Relaxed structures from a DFT study of Zn(C2H5)Cl adsorbed on Ir(111)

They can include metastable forms and reference structures, such as a clean host or a free molecule. Learned potentials proposed many of the starting structures, and made any amorphous part.

A slab (C2ClH5Ir96Zn), relaxed in rev-vdW-DF2 with the first 64 atoms held:
105
Lattice="10.9144 0 0 -5.4572 9.4522 0 0 0 32.5" pbc="T T F"
Ir 1.364 0.788 6
Ir 4.093 0.788 6
Ir 6.822 0.788 6
Ir 9.55 0.788 6
Ir 0 3.151 6
Ir 2.729 3.151 6
Ir 5.457 3.151 6
Ir 8.186 3.151 6
Ir -1.364 5.514 6
Ir 1.364 5.514 6
Ir 4.093 5.514 6
Ir 6.822 5.514 6
Ir -2.729 7.877 6
Ir 0 7.877 6
Ir 2.729 7.877 6
Ir 5.457 7.877 6
Ir 0 0 8.228
Ir 2.729 0 8.228
Ir 5.457 0 8.228
Ir 8.186 0 8.228
Ir -1.364 2.363 8.228
Ir 1.364 2.363 8.228
Ir 4.093 2.363 8.228
Ir 6.822 2.363 8.228
Ir -2.729 4.726 8.228
Ir 0 4.726 8.228
Ir 2.729 4.726 8.228
Ir 5.457 4.726 8.228
Ir -4.093 7.089 8.228
Ir -1.364 7.089 8.228
Ir 1.364 7.089 8.228
Ir 4.093 7.089 8.228
Ir 0 1.575 10.456
Ir 2.729 1.575 10.456
Ir 5.457 1.575 10.456
Ir 8.186 1.575 10.456
Ir -1.364 3.938 10.456
Ir 1.364 3.938 10.456
Ir 4.093 3.938 10.456
Ir 6.822 3.938 10.456
Ir -2.729 6.301 10.456
Ir 0 6.301 10.456
Ir 2.729 6.301 10.456
Ir 5.457 6.301 10.456
Ir -4.093 8.665 10.456
Ir -1.364 8.665 10.456
Ir 1.364 8.665 10.456
Ir 4.093 8.665 10.456
Ir 1.364 0.788 12.684
Ir 4.093 0.788 12.684
Ir 6.822 0.788 12.684
Ir 9.55 0.788 12.684
Ir 0 3.151 12.684
Ir 2.729 3.151 12.684
Ir 5.457 3.151 12.684
Ir 8.186 3.151 12.684
Ir -1.364 5.514 12.684
Ir 1.364 5.514 12.684
Ir 4.093 5.514 12.684
Ir 6.822 5.514 12.684
Ir -2.729 7.877 12.684
Ir 0 7.877 12.684
Ir 2.729 7.877 12.684
Ir 5.457 7.877 12.684
Ir 0.006 -0.001 14.9
Ir 2.731 0.002 14.9
Ir -1.355 2.363 14.897
Ir 1.374 2.378 14.929
Ir 4.094 2.363 14.891
Ir 6.826 2.361 14.898
Ir -2.722 4.724 14.903
Ir 0.021 4.718 14.931
Ir 2.731 4.721 14.925
Ir 5.459 4.725 14.898
Ir -1.359 7.083 14.901
Ir 1.366 7.083 14.89
Ir 4.097 7.081 14.898
Ir 6.82 7.084 14.901
Ir 2.734 9.449 14.899
Ir 0.005 9.451 14.901
Ir 2.755 1.546 17.076
Ir 0 1.554 17.079
Ir 5.472 1.567 17.081
Ir 8.198 1.567 17.081
Ir -1.373 3.928 17.08
Ir 4.138 3.911 17.087
Ir 6.843 3.926 17.086
Ir -2.717 6.297 17.083
Ir 0.001 6.318 17.078
Ir 2.736 6.33 17.087
Ir 5.483 6.303 17.096
Ir -4.079 8.66 17.082
Ir -1.351 8.658 17.083
Ir 1.378 8.662 17.08
Ir 4.107 8.669 17.087
Ir 1.372 3.93 17.167
Zn 3.945 5.433 19.261
Cl 1.548 4.02 19.519
H 6.758 5.842 20.608
H 5.958 7.424 20.642
C 4.626 5.746 21.092
C 5.985 6.434 21.121
H 4.648 4.748 21.556
H 3.842 6.34 21.587
H 6.325 6.583 22.161

A slab (C2ClH5Ir96Zn), relaxed in rev-vdW-DF2 with the first 64 atoms held:
105
Lattice="10.9144 0 0 -5.4572 9.4522 0 0 0 32.5" pbc="T T F"
Ir 1.364 0.788 6
Ir 4.093 0.788 6
Ir 6.822 0.788 6
Ir 9.55 0.788 6
Ir 0 3.151 6
Ir 2.729 3.151 6
Ir 5.457 3.151 6
Ir 8.186 3.151 6
Ir -1.364 5.514 6
Ir 1.364 5.514 6
Ir 4.093 5.514 6
Ir 6.822 5.514 6
Ir -2.729 7.877 6
Ir 0 7.877 6
Ir 2.729 7.877 6
Ir 5.457 7.877 6
Ir 0 0 8.228
Ir 2.729 0 8.228
Ir 5.457 0 8.228
Ir 8.186 0 8.228
Ir -1.364 2.363 8.228
Ir 1.364 2.363 8.228
Ir 4.093 2.363 8.228
Ir 6.822 2.363 8.228
Ir -2.729 4.726 8.228
Ir 0 4.726 8.228
Ir 2.729 4.726 8.228
Ir 5.457 4.726 8.228
Ir -4.093 7.089 8.228
Ir -1.364 7.089 8.228
Ir 1.364 7.089 8.228
Ir 4.093 7.089 8.228
Ir 0 1.575 10.456
Ir 2.729 1.575 10.456
Ir 5.457 1.575 10.456
Ir 8.186 1.575 10.456
Ir -1.364 3.938 10.456
Ir 1.364 3.938 10.456
Ir 4.093 3.938 10.456
Ir 6.822 3.938 10.456
Ir -2.729 6.301 10.456
Ir 0 6.301 10.456
Ir 2.729 6.301 10.456
Ir 5.457 6.301 10.456
Ir -4.093 8.665 10.456
Ir -1.364 8.665 10.456
Ir 1.364 8.665 10.456
Ir 4.093 8.665 10.456
Ir 1.364 0.788 12.684
Ir 4.093 0.788 12.684
Ir 6.822 0.788 12.684
Ir 9.55 0.788 12.684
Ir 0 3.151 12.684
Ir 2.729 3.151 12.684
Ir 5.457 3.151 12.684
Ir 8.186 3.151 12.684
Ir -1.364 5.514 12.684
Ir 1.364 5.514 12.684
Ir 4.093 5.514 12.684
Ir 6.822 5.514 12.684
Ir -2.729 7.877 12.684
Ir 0 7.877 12.684
Ir 2.729 7.877 12.684
Ir 5.457 7.877 12.684
Ir 0 0.003 14.906
Ir -1.358 2.379 14.916
Ir 1.364 2.369 14.899
Ir 4.095 2.365 14.901
Ir 6.831 2.362 14.895
Ir -2.712 4.718 14.917
Ir -0.006 4.716 14.925
Ir 2.722 4.725 14.907
Ir 5.46 4.724 14.904
Ir -4.089 7.083 14.905
Ir -1.357 7.077 14.902
Ir 1.366 7.075 14.906
Ir 4.093 7.084 14.892
Ir -2.726 9.449 14.9
Ir 0.006 9.445 14.9
Ir 2.733 9.449 14.901
Ir 0.02 1.558 17.078
Ir 2.742 1.564 17.081
Ir 5.465 1.566 17.079
Ir 8.182 1.557 17.071
Ir 1.377 3.904 17.102
Ir 4.106 3.925 17.089
Ir 6.809 3.928 17.072
Ir -2.724 6.308 17.078
Ir -0.011 6.313 17.099
Ir 2.766 6.312 17.094
Ir 5.47 6.297 17.08
Ir -4.083 8.657 17.084
Ir -1.356 8.662 17.08
Ir 1.373 8.665 17.089
Ir 4.106 8.659 17.077
Ir -1.378 3.918 17.236
Zn 1.525 5.546 19.183
C -1.629 3.882 19.362
H 8.233 4.147 19.557
H -1.013 4.71 19.739
H 8.951 1.76 19.766
H -0.246 2.247 19.814
C -1.274 2.577 20.045
H -1.336 2.706 21.141
Cl 1.353 5.421 21.29

A slab (C2ClH5Ir96Zn), relaxed in rev-vdW-DF2 with the first 64 atoms held:
105
Lattice="10.9144 0 0 -5.4572 9.4522 0 0 0 32.5" pbc="T T F"
Ir 1.364 0.788 6
Ir 4.093 0.788 6
Ir 6.822 0.788 6
Ir 9.55 0.788 6
Ir 0 3.151 6
Ir 2.729 3.151 6
Ir 5.457 3.151 6
Ir 8.186 3.151 6
Ir -1.364 5.514 6
Ir 1.364 5.514 6
Ir 4.093 5.514 6
Ir 6.822 5.514 6
Ir -2.729 7.877 6
Ir 0 7.877 6
Ir 2.729 7.877 6
Ir 5.457 7.877 6
Ir 0 0 8.228
Ir 2.729 0 8.228
Ir 5.457 0 8.228
Ir 8.186 0 8.228
Ir -1.364 2.363 8.228
Ir 1.364 2.363 8.228
Ir 4.093 2.363 8.228
Ir 6.822 2.363 8.228
Ir -2.729 4.726 8.228
Ir 0 4.726 8.228
Ir 2.729 4.726 8.228
Ir 5.457 4.726 8.228
Ir -4.093 7.089 8.228
Ir -1.364 7.089 8.228
Ir 1.364 7.089 8.228
Ir 4.093 7.089 8.228
Ir 0 1.575 10.456
Ir 2.729 1.575 10.456
Ir 5.457 1.575 10.456
Ir 8.186 1.575 10.456
Ir -1.364 3.938 10.456
Ir 1.364 3.938 10.456
Ir 4.093 3.938 10.456
Ir 6.822 3.938 10.456
Ir -2.729 6.301 10.456
Ir 0 6.301 10.456
Ir 2.729 6.301 10.456
Ir 5.457 6.301 10.456
Ir -4.093 8.665 10.456
Ir -1.364 8.665 10.456
Ir 1.364 8.665 10.456
Ir 4.093 8.665 10.456
Ir 1.364 0.788 12.684
Ir 4.093 0.788 12.684
Ir 6.822 0.788 12.684
Ir 9.55 0.788 12.684
Ir 0 3.151 12.684
Ir 2.729 3.151 12.684
Ir 5.457 3.151 12.684
Ir 8.186 3.151 12.684
Ir -1.364 5.514 12.684
Ir 1.364 5.514 12.684
Ir 4.093 5.514 12.684
Ir 6.822 5.514 12.684
Ir -2.729 7.877 12.684
Ir 0 7.877 12.684
Ir 2.729 7.877 12.684
Ir 5.457 7.877 12.684
Ir 8.19 0 14.892
Ir -1.358 2.357 14.901
Ir 1.366 2.356 14.904
Ir 4.099 2.366 14.899
Ir 6.825 2.364 14.904
Ir -2.727 4.726 14.901
Ir 0.004 4.721 14.898
Ir 2.736 4.728 14.9
Ir 5.462 4.74 14.929
Ir -1.362 7.088 14.898
Ir 1.373 7.089 14.9
Ir 4.11 7.084 14.923
Ir 6.815 7.08 14.919
Ir 5.46 9.442 14.906
Ir -2.726 9.45 14.891
Ir 0.004 9.451 14.898
Ir 0.012 1.585 17.101
Ir 2.751 1.573 17.085
Ir 5.467 1.569 17.083
Ir 8.187 1.575 17.082
Ir -1.35 3.933 17.084
Ir 1.375 3.932 17.085
Ir 4.091 3.918 17.078
Ir 6.846 3.915 17.081
Ir -2.69 6.292 17.077
Ir 0.013 6.294 17.081
Ir 2.713 6.292 17.08
Ir -4.045 8.667 17.077
Ir -1.349 8.661 17.08
Ir 1.373 8.66 17.081
Ir 4.074 8.674 17.096
Ir 5.47 6.291 17.162
Zn 5.417 9.297 19.251
Cl 5.472 6.461 19.515
H 2.225 1.696 20.216
H 2.658 0.066 20.77
C 0.535 0.549 21.01
C 2.01 0.93 20.981
H -0.115 1.409 21.226
H -5.136 9.2 21.733
H 2.327 1.35 21.952

A slab (C2ClH5Ir96Zn), relaxed in rev-vdW-DF2 with the first 64 atoms held:
105
Lattice="10.9144 0 0 -5.4572 9.4522 0 0 0 32.5" pbc="T T F"
Ir 1.364 0.788 6
Ir 4.093 0.788 6
Ir 6.822 0.788 6
Ir 9.55 0.788 6
Ir 0 3.151 6
Ir 2.729 3.151 6
Ir 5.457 3.151 6
Ir 8.186 3.151 6
Ir -1.364 5.514 6
Ir 1.364 5.514 6
Ir 4.093 5.514 6
Ir 6.822 5.514 6
Ir -2.729 7.877 6
Ir 0 7.877 6
Ir 2.729 7.877 6
Ir 5.457 7.877 6
Ir 0 0 8.228
Ir 2.729 0 8.228
Ir 5.457 0 8.228
Ir 8.186 0 8.228
Ir -1.364 2.363 8.228
Ir 1.364 2.363 8.228
Ir 4.093 2.363 8.228
Ir 6.822 2.363 8.228
Ir -2.729 4.726 8.228
Ir 0 4.726 8.228
Ir 2.729 4.726 8.228
Ir 5.457 4.726 8.228
Ir -4.093 7.089 8.228
Ir -1.364 7.089 8.228
Ir 1.364 7.089 8.228
Ir 4.093 7.089 8.228
Ir 0 1.575 10.456
Ir 2.729 1.575 10.456
Ir 5.457 1.575 10.456
Ir 8.186 1.575 10.456
Ir -1.364 3.938 10.456
Ir 1.364 3.938 10.456
Ir 4.093 3.938 10.456
Ir 6.822 3.938 10.456
Ir -2.729 6.301 10.456
Ir 0 6.301 10.456
Ir 2.729 6.301 10.456
Ir 5.457 6.301 10.456
Ir -4.093 8.665 10.456
Ir -1.364 8.665 10.456
Ir 1.364 8.665 10.456
Ir 4.093 8.665 10.456
Ir 1.364 0.788 12.684
Ir 4.093 0.788 12.684
Ir 6.822 0.788 12.684
Ir 9.55 0.788 12.684
Ir 0 3.151 12.684
Ir 2.729 3.151 12.684
Ir 5.457 3.151 12.684
Ir 8.186 3.151 12.684
Ir -1.364 5.514 12.684
Ir 1.364 5.514 12.684
Ir 4.093 5.514 12.684
Ir 6.822 5.514 12.684
Ir -2.729 7.877 12.684
Ir 0 7.877 12.684
Ir 2.729 7.877 12.684
Ir 5.457 7.877 12.684
Ir 1.365 2.357 14.899
Ir 4.096 2.361 14.898
Ir 6.826 2.356 14.9
Ir 9.553 2.356 14.9
Ir -2.723 4.725 14.898
Ir 0.007 4.728 14.903
Ir 2.732 4.726 14.89
Ir 5.459 4.725 14.898
Ir -4.093 7.088 14.901
Ir -1.357 7.087 14.901
Ir 1.375 7.091 14.906
Ir 4.097 7.099 14.921
Ir -2.728 9.449 14.903
Ir 0.002 9.449 14.893
Ir 2.742 9.44 14.923
Ir 5.447 9.441 14.929
Ir 0.017 1.588 17.078
Ir 2.739 1.571 17.082
Ir 5.466 1.571 17.08
Ir 8.186 1.594 17.08
Ir -1.353 3.934 17.084
Ir 1.377 3.921 17.084
Ir 4.104 3.928 17.08
Ir 6.834 3.931 17.082
Ir -2.717 6.292 17.084
Ir -0.003 6.288 17.098
Ir 2.749 6.259 17.082
Ir 5.484 6.273 17.078
Ir -4.06 8.655 17.081
Ir -1.363 8.664 17.082
Ir 1.346 8.675 17.094
Ir 4.108 8.66 17.162
Zn 1.497 7.177 19.256
Cl 3.957 8.595 19.514
H 1.099 4.364 20.508
H -0.518 5.09 20.476
C 0.444 5.094 21.01
C 1.065 6.484 21.059
H 0.394 7.229 21.513
H 2.023 6.5 21.601
H 0.257 4.713 22.029

A slab (C2ClH5Ir96Zn), relaxed in rev-vdW-DF2 with the first 64 atoms held:
105
Lattice="10.9144 0 0 -5.4572 9.4522 0 0 0 32.5" pbc="T T F"
Ir 1.364 0.788 6
Ir 4.093 0.788 6
Ir 6.822 0.788 6
Ir 9.55 0.788 6
Ir 0 3.151 6
Ir 2.729 3.151 6
Ir 5.457 3.151 6
Ir 8.186 3.151 6
Ir -1.364 5.514 6
Ir 1.364 5.514 6
Ir 4.093 5.514 6
Ir 6.822 5.514 6
Ir -2.729 7.877 6
Ir 0 7.877 6
Ir 2.729 7.877 6
Ir 5.457 7.877 6
Ir 0 0 8.228
Ir 2.729 0 8.228
Ir 5.457 0 8.228
Ir 8.186 0 8.228
Ir -1.364 2.363 8.228
Ir 1.364 2.363 8.228
Ir 4.093 2.363 8.228
Ir 6.822 2.363 8.228
Ir -2.729 4.726 8.228
Ir 0 4.726 8.228
Ir 2.729 4.726 8.228
Ir 5.457 4.726 8.228
Ir -4.093 7.089 8.228
Ir -1.364 7.089 8.228
Ir 1.364 7.089 8.228
Ir 4.093 7.089 8.228
Ir 0 1.575 10.456
Ir 2.729 1.575 10.456
Ir 5.457 1.575 10.456
Ir 8.186 1.575 10.456
Ir -1.364 3.938 10.456
Ir 1.364 3.938 10.456
Ir 4.093 3.938 10.456
Ir 6.822 3.938 10.456
Ir -2.729 6.301 10.456
Ir 0 6.301 10.456
Ir 2.729 6.301 10.456
Ir 5.457 6.301 10.456
Ir -4.093 8.665 10.456
Ir -1.364 8.665 10.456
Ir 1.364 8.665 10.456
Ir 4.093 8.665 10.456
Ir 1.364 0.788 12.684
Ir 4.093 0.788 12.684
Ir 6.822 0.788 12.684
Ir 9.55 0.788 12.684
Ir 0 3.151 12.684
Ir 2.729 3.151 12.684
Ir 5.457 3.151 12.684
Ir 8.186 3.151 12.684
Ir -1.364 5.514 12.684
Ir 1.364 5.514 12.684
Ir 4.093 5.514 12.684
Ir 6.822 5.514 12.684
Ir -2.729 7.877 12.684
Ir 0 7.877 12.684
Ir 2.729 7.877 12.684
Ir 5.457 7.877 12.684
Ir -1.36 2.357 14.899
Ir 1.367 2.357 14.9
Ir 4.094 2.359 14.902
Ir 6.824 2.361 14.898
Ir -2.728 4.726 14.899
Ir 0.006 4.725 14.898
Ir 2.736 4.727 14.901
Ir 5.461 4.725 14.89
Ir -4.09 7.097 14.922
Ir -1.364 7.087 14.902
Ir 1.373 7.087 14.905
Ir 4.105 7.088 14.906
Ir -5.443 9.44 14.921
Ir -2.739 9.44 14.929
Ir -0.002 9.45 14.9
Ir 2.731 9.448 14.894
Ir 0.001 1.594 17.079
Ir 2.745 1.586 17.079
Ir 5.468 1.57 17.082
Ir 8.193 1.573 17.08
Ir -1.352 3.931 17.082
Ir 1.375 3.933 17.082
Ir 4.105 3.919 17.085
Ir 6.832 3.929 17.081
Ir -2.702 6.271 17.079
Ir 0.012 6.292 17.085
Ir 2.726 6.286 17.101
Ir 5.473 6.263 17.094
Ir -1.331 8.655 17.08
Ir 1.367 8.664 17.083
Ir 4.075 8.684 17.08
Ir -4.079 8.66 17.161
Zn 4.26 7.105 19.25
Cl -4.211 8.542 19.514
H 1.545 8.196 20.221
H 2.766 9.358 20.776
C 3.364 7.264 21.009
C 2.32 8.374 20.985
H 2.923 6.279 21.218
H 4.169 7.457 21.733
H 1.803 8.447 21.958
